Relaxed structures from a DFT study of AlEt3 adsorbed on a free sheet of graphene

They can include metastable forms and reference structures, such as a clean host or a free molecule. Learned potentials proposed many of the starting structures, and made any amorphous part.

A slab (AlC56H15), relaxed in r2SCAN+rVV10 with the first atom held:
72
Lattice="12.2736 0 0 -6.1368 10.6293 0 0 0 21" pbc="T T F"
C 0 0 5.001
C 2.454 0.001 4.99
C 4.909 0.001 4.988
C 7.363 0.001 4.983
C 9.818 0 4.997
C 0.001 1.417 5.011
C 2.455 1.418 4.99
C 4.909 1.418 4.988
C 7.363 1.418 4.983
C 9.817 1.417 5.006
C -1.228 2.127 5.018
C 1.228 2.127 4.997
C 3.682 2.127 4.989
C 6.136 2.126 4.986
C 8.59 2.126 4.987
C -1.228 3.546 5.002
C 1.227 3.544 4.987
C 3.681 3.544 4.99
C 6.136 3.543 4.989
C 8.59 3.544 4.984
C -2.456 4.253 4.989
C 0 4.253 4.987
C 2.454 4.253 4.987
C 4.909 4.252 4.992
C 7.363 4.253 4.987
C -2.456 5.67 4.983
C -0.001 5.67 4.981
C 2.454 5.67 4.989
C 4.909 5.67 4.994
C 7.363 5.67 4.99
C -3.683 6.379 4.987
C -1.228 6.379 4.981
C 1.226 6.378 4.986
C 3.681 6.378 4.993
C 6.136 6.378 4.995
C -3.683 7.796 4.991
C -1.228 7.795 4.986
C 1.226 7.795 4.987
C 3.681 7.795 4.994
C 6.136 7.796 4.997
C -4.91 8.504 4.995
C -2.456 8.504 4.989
C -0.001 8.504 4.987
C 2.454 8.504 4.989
C 4.909 8.504 4.996
C -4.91 9.921 4.995
C -2.455 9.921 4.99
C -0.001 9.921 4.986
C 2.453 9.921 4.987
C 4.909 9.921 4.997
H 8.494 0.476 7.578
H 1.486 0.742 7.587
H -1.387 5.175 7.574
H 8.781 3.052 7.655
H 0.7 3.637 7.654
H 5.248 10.337 7.677
C 8.266 1.095 8.449
H 7.188 1.286 8.434
Al -1.227 2.135 8.383
C -0.736 5.064 8.445
H -0.029 5.901 8.427
C 1.064 0.247 8.465
C 11.806 0.325 8.481
C 9.099 2.383 8.464
C -0.038 3.698 8.464
H -4.701 9.846 8.463
H 8.472 0.478 9.327
H 1.497 0.745 9.336
H -1.371 5.198 9.324
H 8.88 2.956 9.377
H 0.567 3.601 9.377
H 5.282 10.488 9.399

A slab (AlC56H15), relaxed in r2SCAN+rVV10 with the first atom held:
72
Lattice="12.2736 0 0 -6.1368 10.6293 0 0 0 21" pbc="T T F"
C 0 0 5.001
C 2.455 0 5.023
C 4.909 0 5.04
C 7.364 0 5.043
C 9.819 0 5.023
C 0 1.417 5.015
C 2.455 1.417 5.022
C 4.909 1.417 5.03
C 7.364 1.417 5.039
C 9.819 1.417 5.027
C -1.227 2.126 5.023
C 1.227 2.126 5.024
C 3.682 2.126 5.023
C 6.137 2.125 5.034
C 8.592 2.126 5.032
C -1.227 3.543 5.03
C 1.228 3.543 5.035
C 3.682 3.542 5.027
C 6.137 3.543 5.029
C 8.593 3.543 5.026
C -2.454 4.252 5.025
C 0 4.252 5.038
C 2.455 4.251 5.036
C 4.909 4.251 5.027
C 7.365 4.252 5.026
C -2.454 5.669 5.031
C 0 5.669 5.045
C 2.455 5.669 5.04
C 4.909 5.669 5.025
C 7.365 5.669 5.024
C -3.681 6.378 5.029
C -1.227 6.378 5.043
C 1.227 6.378 5.047
C 3.682 6.378 5.03
C 6.137 6.378 5.019
C -3.682 7.795 5.03
C -1.227 7.795 5.047
C 1.228 7.795 5.048
C 3.682 7.795 5.022
C 6.137 7.796 5.01
C -4.91 8.504 5.016
C -2.455 8.503 5.039
C 2.455 8.504 5.036
C 4.909 8.504 5.007
C -4.909 9.921 5.012
C -2.455 9.921 5.035
C 0 9.921 5.047
C 2.455 9.921 5.036
C 4.909 9.921 5.007
C 0 8.504 5.051
H 4.549 2.425 7.699
H 7.408 2.934 7.677
H 9.167 4.849 7.7
H 3.764 4.905 7.675
H 7.292 7.072 7.662
H 4.751 7.632 7.688
H 2.957 2.664 8.409
H 9.753 3.349 8.411
H 5.757 8.897 8.385
C 4.016 2.917 8.517
C 7.569 3.606 8.532
C 9.006 4.143 8.518
C 4.267 4.431 8.529
Al 6.156 4.972 8.505
C 6.632 6.879 8.518
C 5.446 7.853 8.502
H 4.368 2.449 9.439
H 7.418 2.957 9.405
H 9.237 4.681 9.441
H 3.78 4.885 9.403
H 7.27 7.079 9.39
H 4.868 7.791 9.427

A slab (AlC56H15), relaxed in r2SCAN+rVV10 with the first atom held:
72
Lattice="12.2736 0 0 -6.1368 10.6293 0 0 0 21" pbc="T T F"
C 0 0 5.001
C 2.455 0 4.995
C 4.91 0 4.992
C 7.365 0 4.995
C 9.819 0 5.002
C 0 1.417 5.003
C 2.455 1.417 5.001
C 4.91 1.417 5.002
C 7.365 1.417 5.003
C 9.819 1.417 5.005
C -1.227 2.126 5.003
C 1.228 2.126 5.001
C 3.682 2.126 5.003
C 6.137 2.126 5.005
C 8.592 2.126 5.004
C -1.227 3.543 4.997
C 1.228 3.543 4.995
C 3.683 3.543 5.002
C 6.137 3.543 5.005
C 8.592 3.543 4.999
C -2.455 4.251 4.995
C 0.001 4.252 4.988
C 2.455 4.252 4.993
C 4.91 4.252 5.003
C 7.365 4.252 5
C -2.455 5.669 4.989
C 0.002 5.668 4.98
C 2.456 5.669 4.982
C 4.91 5.669 5
C 7.365 5.669 4.993
C -3.682 6.378 4.983
C -1.227 6.377 4.988
C 1.228 6.377 4.974
C 3.682 6.377 4.991
C 6.137 6.378 4.997
C -3.682 7.795 4.978
C -1.227 7.796 4.989
C 1.228 7.795 4.979
C 3.683 7.795 4.993
C 6.137 7.795 4.995
C -4.909 8.504 4.988
C -2.456 8.504 4.984
C 0.001 8.504 4.984
C 2.455 8.504 4.987
C 4.91 8.503 4.998
C -4.909 9.921 4.995
C -2.455 9.921 4.989
C 0.001 9.921 4.989
C 2.455 9.921 4.995
C 4.91 9.921 5.001
H 8.841 4.894 7.592
H 1.243 8.926 7.585
H -1.25 9.593 7.618
H -0.523 4.936 7.699
H 1.656 6.343 7.677
H -3.822 7.448 7.659
Al -1.389 7.199 8.398
C -0.763 9.063 8.448
C 0.74 9.364 8.45
H 0.951 10.438 8.435
H 1.818 4.819 8.543
H 7.389 5.335 8.483
C 8.479 5.434 8.471
C -0.231 5.613 8.514
C 1.293 5.78 8.54
C -3.333 6.897 8.471
H 8.86 4.895 9.342
H 1.23 8.951 9.334
H -1.227 9.508 9.341
H -0.556 5.074 9.417
H 1.619 6.328 9.427
H -3.696 7.396 9.381

A slab (AlC56H15), relaxed in r2SCAN+rVV10 with the first atom held:
72
Lattice="12.2736 0 0 -6.1368 10.6293 0 0 0 21" pbc="T T F"
C 0 0 5.001
C 2.454 0 4.986
C 4.908 0 4.997
C 7.365 0 4.996
C 9.819 0 4.988
C 0 1.417 5
C 2.454 1.417 4.985
C 4.909 1.418 4.99
C 7.364 1.418 4.99
C 9.819 1.417 4.993
C -1.228 2.126 5.001
C 1.227 2.126 4.995
C 3.681 2.126 4.985
C 6.136 2.126 4.99
C 8.591 2.126 4.996
C -1.228 3.543 5.008
C 1.227 3.543 5.001
C 3.681 3.543 4.991
C 6.136 3.543 4.998
C 8.591 3.543 5.007
C -2.455 4.252 5.011
C -0.001 4.252 5.008
C 2.454 4.252 4.998
C 4.909 4.252 4.998
C 7.363 4.252 5.009
C -2.455 5.669 5.013
C -0.001 5.669 5.01
C 2.454 5.669 5.004
C 4.909 5.669 5.007
C 7.364 5.669 5.014
C -3.683 6.377 5.014
C -1.228 6.377 5.011
C 1.227 6.378 5.006
C 3.682 6.378 5.005
C 6.136 6.378 5.013
C -3.683 7.795 5.008
C -1.228 7.795 5.006
C 1.227 7.795 5.002
C 3.682 7.795 5.003
C 6.136 7.795 5.011
C -4.91 8.504 5.007
C -2.456 8.504 5
C -0.001 8.502 5.006
C 2.455 8.504 4.995
C 4.909 8.504 5.005
C -4.91 9.921 4.998
C -2.456 9.92 4.99
C 0 9.92 5.005
C 2.456 9.92 4.989
C 4.909 9.921 4.998
H 3.168 0.612 7.636
H 4.607 2.717 7.571
H 1.684 8.851 7.63
H -1.661 8.994 7.637
H 9.218 0.413 7.678
H 7.137 2.231 7.696
Al 6.205 0.003 8.434
H 3.902 9.672 8.416
H -3.849 9.909 8.375
C 6.437 1.957 8.496
C 5.215 2.88 8.463
H 5.493 3.939 8.474
C 1.704 9.542 8.483
C -1.663 9.7 8.479
C 3.025 10.322 8.498
C -2.951 10.53 8.464
H 4.559 2.709 9.32
H 9.273 0.268 9.421
H 3.08 0.489 9.379
H 7.016 2.147 9.413
H 1.654 8.879 9.358
H -1.654 9.044 9.362
